Relaxed structures from a DFT study of a C vacancy near the interface of SiO2 on the polar faces of 4H-SiC

They can include metastable forms and reference structures, such as a clean host or a free molecule. Learned potentials proposed many of the starting structures, and made any amorphous part.

A periodic cell (C90H8O63Si120), relaxed in HSE06:
281
Lattice="11.0972 0 0 -0.4268 11.089 0 -0.8096 0.6209 25.9901" pbc="T T T"
C 4.057 4.646 0.513
C 3.167 7.639 0.632
C 7.967 1.062 0.743
C 4.936 1.648 0.664
C 0.971 5.315 0.734
C 6.155 6.876 0.71
C 8.273 9.046 0.709
C 10.852 0.129 0.78
C 1.888 2.396 0.777
C 10.016 3.067 0.804
C 7.035 3.906 0.788
C 9.188 6.085 0.815
C 0.185 8.305 0.817
C 5.307 9.832 0.793
C 2.319 10.576 0.775
Si 3.629 2.912 1.249
Si 2.752 5.867 1.181
Si 5.736 5.143 1.3
Si 4.876 8.1 1.339
Si 7.037 10.342 1.283
Si 1.461 0.676 1.397
Si 6.6 2.191 1.362
Si 0.609 3.594 1.4
Si 8.74 4.337 1.401
Si -0.223 6.6 1.45
Si 7.855 7.336 1.356
Si 1.897 8.833 1.355
Si 9.983 9.514 1.387
Si 4.036 11.057 1.375
Si 9.637 1.381 1.511
C 2.756 5.859 3.132
C 6.602 2.168 3.246
C 3.626 2.914 3.173
C 5.732 5.127 3.201
C 7.881 7.334 3.239
C 4.882 8.087 3.223
C 1.912 8.82 3.242
C 7.041 10.328 3.2
C 1.475 0.682 3.273
C 9.611 1.403 3.344
C 0.625 3.624 3.276
C 8.742 4.374 3.272
C -0.214 6.587 3.302
C 10.006 9.535 3.268
C 4.041 11.051 3.252
Si 5.317 3.404 3.85
Si 2.347 4.143 3.829
Si 4.454 6.355 3.829
Si 6.598 8.586 3.839
Si 6.179 0.445 3.867
Si 3.192 1.194 3.865
Si 0.22 1.91 3.933
Si 8.308 2.649 3.896
Si 10.453 4.859 3.902
Si 7.442 5.61 3.861
Si 1.505 7.088 3.863
Si 9.587 7.819 3.897
Si 3.613 9.322 3.873
Si 0.626 10.04 3.89
Si 8.735 10.765 3.905
C 5.323 3.398 5.748
C 2.352 4.145 5.737
C 4.461 6.357 5.732
C 6.599 8.58 5.737
C 6.183 0.434 5.756
C 3.195 1.189 5.766
C 0.216 1.911 5.806
C 8.313 2.649 5.772
C 10.455 4.865 5.78
C 7.449 5.61 5.752
C 1.506 7.09 5.759
C 9.593 7.821 5.779
C 3.618 9.319 5.766
C 0.635 10.044 5.785
C 8.739 10.77 5.782
Si 1.497 0.681 6.416
Si 9.594 1.41 6.39
Si 6.602 2.158 6.372
Si 3.62 2.913 6.385
Si 0.653 3.644 6.391
Si 8.74 4.378 6.378
Si 5.736 5.128 6.37
Si 2.774 5.859 6.395
Si -0.204 6.595 6.38
Si 7.871 7.342 6.368
Si 4.894 8.079 6.372
Si 1.922 8.815 6.402
Si 10.024 9.546 6.405
Si 7.03 10.293 6.391
Si 4.05 11.043 6.391
C 6.606 2.153 8.247
C 7.868 7.347 8.243
C 1.502 0.681 8.309
C 9.597 1.406 8.261
C 3.619 2.909 8.276
C 0.662 3.642 8.269
C 8.748 4.377 8.253
C 5.732 5.131 8.255
C 2.773 5.857 8.296
C -0.196 6.6 8.255
C 4.895 8.075 8.263
C 1.927 8.816 8.297
C 10.03 9.55 8.287
C 7.037 10.297 8.276
C 4.057 11.042 8.288
Si 7.007 3.885 8.836
Si 9.175 6.136 8.829
Si 7.892 0.937 8.908
Si 4.904 1.696 8.903
Si 1.928 2.413 8.941
Si 10.056 3.122 8.854
Si 4.042 4.617 8.94
Si 1.066 5.361 8.924
Si 6.168 6.851 8.906
Si 3.203 7.58 8.936
Si 0.217 8.318 8.913
Si 8.314 9.059 8.899
Si 5.337 9.789 8.897
Si 2.36 10.539 8.937
Si -0.644 11.28 8.919
C 10.067 3.109 10.713
C 7.001 3.889 10.684
C 9.172 6.146 10.675
C 7.898 0.943 10.817
C 4.918 1.715 10.795
C 1.061 5.352 10.829
C 6.155 6.857 10.811
C 3.203 7.574 10.845
C 0.219 8.315 10.801
C 8.315 9.054 10.788
C 5.353 9.786 10.783
C -0.64 11.282 10.809
C 1.925 2.41 10.852
C 4.041 4.599 10.859
C 2.397 10.544 10.854
Si 8.751 4.38 11.092
Si 4.143 11.072 11.334
Si 1.506 0.677 11.445
Si 6.636 2.21 11.425
Si 5.769 5.114 11.413
Si -0.246 6.576 11.403
Si 7.88 7.315 11.395
Si 10.027 9.549 11.395
Si 7.053 10.29 11.417
Si 9.609 1.438 11.454
Si 0.618 3.627 11.467
Si 2.772 5.841 11.478
Si 4.887 8.102 11.509
Si 1.922 8.805 11.459
Si 3.614 2.869 11.552
C 8.749 4.365 12.813
O 4.491 11.232 12.957
C 1.456 0.631 13.291
C 5.794 5.105 13.298
C -0.299 6.529 13.299
C 7.87 7.283 13.289
C 1.827 8.757 13.323
C 9.99 9.544 13.257
C 7.055 10.29 13.308
C 9.588 1.46 13.426
C 6.67 2.242 13.366
C 0.57 3.617 13.409
C 2.779 5.823 13.381
C 4.847 8.161 13.479
C 3.593 2.789 13.568
Si 6.282 0.5 13.846
Si 10.202 4.8 13.844
Si 7.632 5.446 13.798
Si 9.573 7.808 13.841
Si 8.384 2.911 13.865
Si 1.403 7.03 13.916
Si 0.569 10.012 13.889
Si 8.746 10.778 13.921
Si 0.226 1.866 13.998
Si 5.343 3.411 13.994
Si 4.521 6.345 13.957
Si 6.63 8.558 13.973
Si 2.26 4.132 14.068
Si 3.06 0.889 14.292
Si 3.346 9.303 14.28
C 8.732 4.419 15.13
O 5.892 0.434 15.43
H 1.243 7.06 15.366
O 9.531 7.944 15.47
O 0.634 10.202 15.531
O 5.543 3.64 15.619
O 4.727 6.155 15.585
O 6.985 8.586 15.595
O 8.73 10.521 15.552
O 0.399 1.67 15.663
O 1.965 4.411 15.677
O 3.169 8.716 15.803
Si 1.584 0.567 16.13
Si 8.488 9.01 16.116
H 8.717 4.449 16.215
Si 5.146 4.912 16.539
Si 6.104 0.671 17.029
H 10.36 1.705 17.05
Si 2.34 5.008 17.137
O 2.296 6.612 17.238
O 7.384 1.626 17.262
Si 2.944 8.091 17.27
O 3.848 4.503 17.415
O 4.794 1.435 17.628
O 6.214 5.312 17.676
O 8.747 8.941 17.682
O 5.859 10.302 17.721
O 1.339 11.467 17.741
O 9.956 1.504 17.905
O 4.412 8.037 17.938
O 1.956 8.986 18.178
Si 8.529 2.084 18.322
O 1.455 4.396 18.338
O 8.603 3.715 18.429
Si 5.505 8.993 18.626
O 8.902 6.434 18.666
Si 8.377 7.954 18.902
Si 1.459 10.329 18.926
O 6.766 8.058 18.995
Si 4.556 2.157 19.074
O 3.01 2.526 19.33
O 5.506 3.412 19.326
Si 5.857 4.984 19.259
Si 8.662 5.006 19.416
O 0.031 10.139 19.65
O 8.128 1.415 19.741
Si 1.869 3.595 19.691
H 4.795 5.824 19.803
O 4.891 9.515 20.013
O 7.214 5.168 20.124
O 2.523 10.655 20.127
O 5.039 1.085 20.165
O 9.074 8.553 20.216
O 0.54 2.867 20.255
O 9.802 4.76 20.526
Si 4.069 10.74 20.638
Si 10.07 9.69 20.785
O 2.395 4.597 20.882
Si 8.62 1.135 21.248
Si -0.54 3.536 21.273
O 9.171 10.932 21.301
O 9.483 2.429 21.717
O 1.05 6.674 21.755
O -0.231 9.007 22.023
O 7.302 0.935 22.182
Si 1.618 5.212 22.173
O 4.475 10.712 22.204
O 0.353 4.208 22.47
Si 0.203 7.638 22.742
Si 5.595 11.528 23.058
O 9.98 6.805 23.219
O 2.501 5.454 23.511
O 5.212 1.565 23.854
O 1.161 7.939 24.019
O 8.832 4.482 24.133
O 9.763 2.054 24.339
O 4.142 3.712 24.251
O 5.048 6.017 24.314
O 3.937 8.218 24.283
O 6.678 8.253 24.305
O 6.152 10.646 24.279
O 2.619 1.609 24.393
O 2.377 10.141 24.353
O 8.702 10.403 24.357
O -0.004 11.264 24.354
Si 9.598 5.896 24.492
Si 3.665 5.179 24.612
Si 4.078 2.217 24.772
Si 5.311 7.531 24.833
Si 2.438 8.585 24.77
Si 7.309 9.688 24.844
Si 1.495 11.344 24.924
Si 9.629 11.649 24.907
Si 8.8 3.14 25.071
O -0.092 5.687 25.312
O 7.453 2.156 25.358
O 8.566 6.786 25.375
H 0.997 3.025 25.674
H 6.255 4.513 25.684
H -0.643 8.878 25.713
H 4.468 10.466 25.691

A periodic cell (C90H8O63Si120), relaxed in HSE06:
281
Lattice="11.0972 0 0 -0.4268 11.089 0 -0.8096 0.6209 25.9901" pbc="T T T"
C 4.059 4.647 0.516
C 3.168 7.641 0.634
C 7.968 1.063 0.747
C 4.937 1.649 0.667
C 0.973 5.316 0.738
C 6.156 6.878 0.713
C 8.274 9.048 0.712
C 10.854 0.13 0.784
C 1.89 2.397 0.781
C 10.018 3.069 0.808
C 7.036 3.908 0.791
C 9.19 6.086 0.817
C 0.186 8.306 0.82
C 5.308 9.834 0.796
C 2.32 10.578 0.778
Si 2.754 5.868 1.185
Si 3.63 2.913 1.252
Si 5.737 5.144 1.304
Si 4.877 8.102 1.342
Si 7.038 10.344 1.287
Si 1.462 0.678 1.401
Si 6.602 2.193 1.366
Si 0.611 3.595 1.404
Si 8.742 4.338 1.404
Si 7.856 7.338 1.358
Si 1.898 8.835 1.359
Si 9.985 9.516 1.391
Si 4.037 11.059 1.379
Si 9.638 1.382 1.515
Si -0.221 6.601 1.453
C 2.756 5.861 3.136
C 6.602 2.169 3.249
C 3.627 2.915 3.177
C 5.733 5.128 3.203
C 7.882 7.336 3.241
C 4.882 8.089 3.226
C 1.913 8.822 3.246
C 7.042 10.33 3.203
C 1.476 0.683 3.278
C 9.612 1.405 3.348
C 0.626 3.625 3.28
C 8.743 4.376 3.275
C -0.213 6.589 3.305
C 10.007 9.537 3.272
C 4.042 11.053 3.256
Si 2.348 4.145 3.833
Si 4.454 6.358 3.832
Si 6.598 8.588 3.842
Si 6.179 0.446 3.871
Si 3.192 1.195 3.871
Si 0.221 1.911 3.938
Si 8.308 2.651 3.899
Si 5.317 3.405 3.853
Si 10.454 4.861 3.905
Si 7.443 5.612 3.862
Si 1.506 7.091 3.867
Si 9.588 7.82 3.899
Si 3.613 9.324 3.878
Si 0.628 10.042 3.896
Si 8.735 10.767 3.909
C 2.352 4.147 5.742
C 4.46 6.361 5.734
C 6.598 8.582 5.74
C 6.181 0.435 5.76
C 3.195 1.19 5.771
C 0.218 1.911 5.813
C 8.312 2.649 5.775
C 5.322 3.399 5.75
C 10.456 4.867 5.782
C 7.449 5.612 5.753
C 1.506 7.096 5.766
C 9.593 7.824 5.781
C 3.618 9.323 5.771
C 0.635 10.046 5.791
C 8.738 10.77 5.786
Si 1.501 0.681 6.428
Si 9.593 1.411 6.393
Si 6.6 2.157 6.376
Si 3.62 2.914 6.391
Si 0.653 3.645 6.393
Si 8.739 4.379 6.377
Si 5.735 5.13 6.368
Si 2.773 5.863 6.397
Si -0.204 6.598 6.383
Si 7.871 7.343 6.368
Si 4.892 8.082 6.377
Si 1.923 8.822 6.414
Si 10.024 9.548 6.409
Si 7.028 10.294 6.396
Si 4.048 11.044 6.4
C 7.867 7.349 8.242
C 1.507 0.68 8.326
C 9.596 1.406 8.263
C 6.601 2.152 8.251
C 3.619 2.908 8.282
C 0.659 3.644 8.271
C 8.746 4.379 8.251
C 5.729 5.134 8.251
C 2.77 5.86 8.298
C -0.197 6.605 8.258
C 4.893 8.081 8.269
C 1.929 8.827 8.313
C 10.03 9.553 8.29
C 7.033 10.297 8.281
C 4.057 11.045 8.295
Si 7.004 3.887 8.828
Si 9.173 6.138 8.827
Si 7.889 0.937 8.909
Si 4.9 1.687 8.92
Si 1.925 2.416 8.944
Si 10.052 3.123 8.853
Si 4.04 4.619 8.936
Si 1.062 5.363 8.923
Si 6.166 6.853 8.901
Si 3.2 7.584 8.939
Si 0.218 8.324 8.919
Si 8.314 9.061 8.898
Si 5.329 9.799 8.914
Si -0.643 11.281 8.923
Si 2.378 10.548 8.978
C 10.059 3.109 10.712
C 6.998 3.896 10.671
C 9.17 6.146 10.672
C 7.888 0.94 10.814
C 4.917 1.722 10.812
C 1.053 5.354 10.83
C 6.154 6.855 10.804
C 0.22 8.319 10.808
C 8.322 9.05 10.784
C 5.355 9.785 10.796
C -0.642 11.286 10.813
C 1.919 2.417 10.855
C 4.034 4.607 10.854
C 3.198 7.577 10.85
C 2.424 10.559 10.914
Si 8.743 4.381 11.087
Si 9.594 1.437 11.449
Si 6.626 2.221 11.414
Si 5.765 5.113 11.4
Si -0.253 6.58 11.399
Si 7.878 7.314 11.387
Si 10.026 9.554 11.398
Si 7.053 10.277 11.409
Si 1.505 0.684 11.452
Si 3.61 2.877 11.533
Si 0.606 3.63 11.465
Si 2.763 5.844 11.472
Si 4.89 8.099 11.489
Si 1.923 8.816 11.469
Si 4.229 11.101 11.527
C 8.723 4.356 12.809
C 1.411 0.664 13.298
C 6.624 2.232 13.331
C 5.782 5.097 13.284
C -0.324 6.524 13.295
C 7.861 7.277 13.282
C 1.807 8.743 13.342
C 9.978 9.554 13.264
C 7.019 10.27 13.288
C 9.544 1.46 13.42
C 0.541 3.621 13.412
C 2.76 5.825 13.379
C 4.847 8.126 13.462
C 3.572 2.81 13.556
Si 6.139 0.459 13.725
Si 10.169 4.794 13.842
Si 7.614 5.442 13.791
Si 9.559 7.812 13.837
Si 8.336 2.898 13.857
Si 4.515 6.313 13.946
Si 1.366 7.015 13.921
Si 0.557 10.026 13.905
Si 8.697 10.781 13.92
Si 0.163 1.877 13.997
Si 5.337 3.407 13.979
Si 6.628 8.548 13.964
Si 2.228 4.149 14.064
Si 3.378 9.113 14.236
Si 2.946 1.083 14.29
O 3.448 10.766 14.279
C 8.699 4.411 15.126
O 6 0.478 15.383
H 1.216 7.033 15.372
O 9.521 7.944 15.466
O 0.652 10.225 15.544
O 8.709 10.519 15.55
O 5.534 3.632 15.604
O 4.724 6.143 15.573
O 6.975 8.572 15.587
O 0.349 1.68 15.665
O 1.956 4.408 15.679
O 3.2 8.65 15.776
Si 1.55 0.605 16.143
Si 8.475 9.008 16.112
H 8.679 4.442 16.21
Si 5.148 4.902 16.529
Si 6.128 0.677 16.979
H 10.343 1.7 17.06
Si 2.341 5.002 17.14
O 2.295 6.607 17.248
O 7.392 1.637 17.278
Si 2.955 8.079 17.266
O 3.849 4.496 17.405
O 4.804 1.43 17.587
O 6.219 5.31 17.658
O 8.752 8.941 17.675
O 5.861 10.302 17.684
O 1.33 11.496 17.745
O 9.961 1.498 17.925
O 4.418 8.036 17.936
O 1.968 9.013 18.133
Si 8.534 2.086 18.336
O 1.46 4.387 18.341
O 8.621 3.718 18.429
Si 5.517 9.004 18.605
O 8.915 6.436 18.669
Si 8.384 7.956 18.897
Si 1.466 10.337 18.913
Si 4.572 2.15 19.037
O 6.773 8.06 18.978
Si 5.869 4.977 19.243
O 3.028 2.526 19.315
O 5.524 3.404 19.293
Si 8.676 5.007 19.417
O 0.045 10.129 19.642
Si 1.885 3.586 19.693
O 8.133 1.425 19.756
H 4.803 5.811 19.788
O 4.91 9.522 19.997
O 5.056 1.083 20.132
O 7.221 5.166 20.114
O 2.538 10.654 20.108
O 9.077 8.559 20.211
O 0.557 2.86 20.259
O 9.813 4.756 20.529
Si 4.085 10.745 20.619
Si 10.08 9.689 20.78
O 2.409 4.592 20.881
Si 8.633 1.136 21.257
Si -0.525 3.532 21.275
O 9.187 10.934 21.299
O 9.501 2.427 21.727
O 1.059 6.671 21.753
O -0.223 9.001 22.017
O 7.316 0.936 22.193
Si 1.631 5.21 22.172
O 4.484 10.724 22.187
O 0.367 4.206 22.471
Si 0.211 7.635 22.74
Si 5.6 11.53 23.057
O 9.988 6.802 23.219
O 2.511 5.454 23.511
O 5.213 1.563 23.855
O 1.167 7.938 24.018
O 8.836 4.483 24.136
O 9.767 2.056 24.344
O 4.148 3.712 24.255
O 5.053 6.018 24.318
O 3.941 8.219 24.286
O 6.682 8.252 24.31
O 6.149 10.641 24.276
O 2.62 1.61 24.396
O 2.379 10.142 24.355
O 8.701 10.407 24.359
O -0.003 11.264 24.358
Si 9.603 5.896 24.494
Si 3.67 5.179 24.616
Si 4.081 2.216 24.775
Si 5.314 7.532 24.837
Si 2.442 8.586 24.773
Si 7.31 9.69 24.846
Si 1.496 11.345 24.927
Si 9.631 11.651 24.912
Si 8.803 3.142 25.075
O -0.087 5.688 25.315
O 7.455 2.157 25.361
O 8.572 6.788 25.377
H 0.998 3.026 25.677
H 6.257 4.514 25.687
H -0.642 8.88 25.716
H 4.47 10.468 25.694

A periodic cell (C90H8O63Si120, charge -1, net moment 1 μB), relaxed in HSE06:
281
Lattice="11.0972 0 0 -0.4268 11.089 0 -0.8096 0.6209 25.9901" pbc="T T T"
C 4.054 4.641 0.505
C 3.161 7.631 0.63
C 7.959 1.054 0.737
C 4.93 1.64 0.653
C 0.964 5.307 0.728
C 6.149 6.87 0.706
C 8.268 9.038 0.709
C 10.846 0.119 0.776
C 1.881 2.388 0.766
C 10.009 3.059 0.799
C 7.027 3.898 0.783
C 9.179 6.075 0.808
C 0.177 8.297 0.81
C 5.3 9.824 0.785
C 2.313 10.568 0.766
Si 3.623 2.904 1.24
Si 2.746 5.859 1.177
Si 5.73 5.136 1.299
Si 4.87 8.093 1.338
Si 7.028 10.334 1.279
Si 1.455 0.669 1.39
Si 6.592 2.183 1.359
Si 0.602 3.586 1.394
Si 8.732 4.328 1.397
Si -0.231 6.591 1.443
Si 7.848 7.328 1.356
Si 1.889 8.826 1.351
Si 9.976 9.506 1.387
Si 4.03 11.05 1.369
Si 9.628 1.372 1.507
C 2.746 5.851 3.123
C 6.59 2.16 3.238
C 3.616 2.907 3.161
C 5.722 5.12 3.195
C 7.87 7.327 3.234
C 4.872 8.08 3.217
C 1.9 8.812 3.233
C 7.029 10.321 3.192
C 4.031 11.044 3.241
C 1.464 0.675 3.263
C 9.598 1.395 3.335
C 0.615 3.616 3.265
C 8.731 4.367 3.264
C -0.227 6.579 3.291
C 9.994 9.528 3.263
Si 5.305 3.397 3.845
Si 2.337 4.134 3.823
Si 4.443 6.35 3.827
Si 6.586 8.58 3.84
Si 6.167 0.437 3.864
Si 3.181 1.187 3.858
Si 0.206 1.903 3.925
Si 8.295 2.642 3.892
Si 10.441 4.852 3.896
Si 7.432 5.603 3.858
Si 1.492 7.079 3.853
Si 9.576 7.811 3.894
Si 3.602 9.315 3.868
Si 0.614 10.033 3.885
Si 8.72 10.758 3.905
C 6.167 0.427 5.748
C 5.31 3.392 5.738
C 2.339 4.136 5.725
C 7.437 5.605 5.744
C 4.449 6.354 5.726
C 1.489 7.079 5.741
C 6.584 8.575 5.734
C 3.18 1.182 5.751
C 0.198 1.905 5.79
C 8.297 2.642 5.763
C 10.44 4.857 5.767
C 9.579 7.814 5.77
C 3.602 9.313 5.754
C 0.617 10.036 5.771
C 8.718 10.762 5.778
Si 1.479 0.677 6.402
Si 9.576 1.404 6.386
Si 6.587 2.15 6.372
Si 3.607 2.904 6.381
Si 0.639 3.636 6.382
Si 8.725 4.37 6.374
Si 5.724 5.122 6.364
Si 2.759 5.852 6.386
Si -0.219 6.586 6.374
Si 7.857 7.337 6.367
Si 4.878 8.078 6.377
Si 1.903 8.803 6.388
Si 10.005 9.539 6.402
Si 7.008 10.288 6.401
Si 4.033 11.036 6.388
C 6.589 2.144 8.24
C 8.732 4.369 8.244
C 5.722 5.128 8.24
C -0.215 6.59 8.242
C 7.853 7.345 8.237
C 1.476 0.678 8.278
C 9.576 1.4 8.25
C 3.608 2.9 8.264
C 0.646 3.635 8.253
C 2.756 5.85 8.276
C 4.878 8.081 8.267
C 1.903 8.799 8.266
C 10.005 9.543 8.278
C 7.004 10.294 8.286
C 4.03 11.037 8.27
Si 10.042 3.114 8.848
Si 6.991 3.875 8.833
Si 9.158 6.128 8.826
Si 7.874 0.932 8.914
Si 4.887 1.676 8.913
Si 1.914 2.404 8.924
Si 4.031 4.615 8.921
Si 1.052 5.352 8.914
Si 6.152 6.85 8.901
Si 3.183 7.574 8.925
Si 0.194 8.309 8.903
Si 8.287 9.059 8.907
Si 5.292 9.805 8.936
Si 2.327 10.525 8.903
Si -0.664 11.274 8.907
C 10.06 3.099 10.702
C 6.991 3.877 10.678
C 9.156 6.137 10.668
C 7.883 0.939 10.818
C 4.904 1.703 10.793
C 1.921 2.399 10.822
C 4.038 4.613 10.817
C 1.052 5.341 10.816
C 6.145 6.86 10.794
C 3.184 7.568 10.825
C 0.186 8.299 10.785
C 8.278 9.06 10.793
C 5.281 9.82 10.842
C 2.318 10.512 10.765
C -0.668 11.276 10.789
Si 8.741 4.367 11.087
Si 1.488 0.652 11.403
Si 6.614 2.19 11.432
Si 5.764 5.114 11.395
Si -0.26 6.563 11.396
Si 7.867 7.314 11.391
Si 1.893 8.795 11.431
Si 10.002 9.547 11.39
Si 6.996 10.3 11.439
Si 9.599 1.428 11.453
Si 3.622 2.887 11.509
Si 0.62 3.61 11.454
Si 2.769 5.836 11.46
Si 4.869 8.1 11.501
Si 3.99 11.104 11.483
C 8.762 4.348 12.807
C 1.553 0.587 13.24
C 5.817 5.106 13.275
C -0.297 6.511 13.292
C 7.878 7.282 13.283
C 1.828 8.718 13.294
C 9.983 9.548 13.255
C 6.974 10.308 13.321
C 9.631 1.445 13.428
C 6.68 2.231 13.36
C 3.648 2.809 13.438
C 0.597 3.59 13.396
C 2.793 5.803 13.36
C 4.861 8.113 13.448
Si 10.22 4.775 13.834
Si 7.647 5.438 13.785
Si 9.581 7.804 13.834
Si 6.143 0.53 13.94
Si 3.449 0.727 13.876
Si 8.402 2.889 13.861
Si 5.357 3.413 13.937
Si 4.535 6.317 13.94
Si 1.414 7.006 13.896
Si 0.604 10 13.863
Si 8.711 10.784 13.919
Si 0.323 1.818 13.976
Si 2.308 4.091 14.025
Si 6.62 8.553 13.964
Si 3.406 9.269 14.203
C 8.747 4.405 15.121
H 1.256 7.029 15.347
O 3.071 0.924 15.531
O 9.529 7.937 15.467
O 0.683 10.173 15.508
O 6.114 0.444 15.568
O 0.532 1.622 15.638
O 5.535 3.613 15.575
O 2.039 4.383 15.648
O 4.755 6.127 15.573
O 6.98 8.571 15.591
O 8.728 10.513 15.55
O 3.186 8.695 15.751
Si 8.482 9.002 16.107
Si 1.645 0.49 16.157
H 8.733 4.438 16.206
Si 5.174 4.871 16.515
Si 6.209 0.714 17.137
H 10.453 1.715 17.073
Si 2.392 4.991 17.106
O 2.365 6.597 17.22
Si 2.989 8.092 17.223
O 7.465 1.705 17.349
O 3.891 4.481 17.425
O 4.897 1.465 17.736
O 6.259 5.238 17.656
O 8.747 8.941 17.677
O 5.974 10.35 17.847
O 1.318 11.421 17.773
O 10.053 1.532 17.933
O 4.46 8.093 17.897
O 1.995 8.958 18.168
O 1.489 4.394 18.311
Si 8.637 2.125 18.368
O 8.723 3.752 18.484
O 8.959 6.466 18.704
Si 5.541 9.008 18.65
Si 8.391 7.974 18.913
Si 1.484 10.284 18.934
O 6.78 8.037 19.017
Si 4.579 2.176 19.155
Si 5.883 5 19.249
O 3.016 2.522 19.361
O 5.49 3.451 19.453
Si 8.707 5.046 19.458
Si 1.882 3.61 19.677
H 4.842 5.899 19.74
O 0.062 10.088 19.674
O 8.217 1.447 19.779
O 4.9 9.497 20.041
O 7.238 5.196 20.118
O 2.54 10.621 20.146
O 9.054 8.597 20.236
O 5.024 1.098 20.264
O 0.538 2.913 20.251
O 9.81 4.811 20.611
Si 4.08 10.721 20.669
Si 10.086 9.694 20.808
O 2.409 4.622 20.866
Si 8.67 1.153 21.289
Si -0.517 3.565 21.303
O 9.231 10.959 21.345
O 9.52 2.453 21.767
O 1.055 6.682 21.756
O -0.237 9 22.054
O 7.335 0.932 22.2
Si 1.646 5.227 22.166
O 4.505 10.671 22.235
O 0.399 4.211 22.496
Si 0.199 7.626 22.752
Si 5.614 11.526 23.063
O 9.974 6.788 23.215
O 2.532 5.482 23.498
O 5.217 1.571 23.837
O 1.151 7.918 24.035
O 8.827 4.468 24.126
O 4.128 3.706 24.241
O 9.756 2.041 24.345
O 5.066 6.006 24.316
O 3.929 8.197 24.281
O 6.669 8.258 24.298
O 2.368 10.123 24.345
O 6.163 10.663 24.301
O -0.006 11.26 24.348
O 2.624 1.591 24.379
O 8.707 10.386 24.358
Si 9.59 5.882 24.488
Si 3.675 5.178 24.609
Si 4.079 2.209 24.761
Si 5.31 7.525 24.833
Si 2.433 8.57 24.773
Si 7.309 9.684 24.848
Si 1.494 11.332 24.917
Si 9.628 11.637 24.908
Si 8.792 3.13 25.069
O -0.101 5.676 25.306
O 7.44 2.154 25.352
O 8.552 6.772 25.365
H 0.989 3.017 25.663
H 6.247 4.506 25.679
H -0.654 8.874 25.706
H 4.461 10.456 25.684
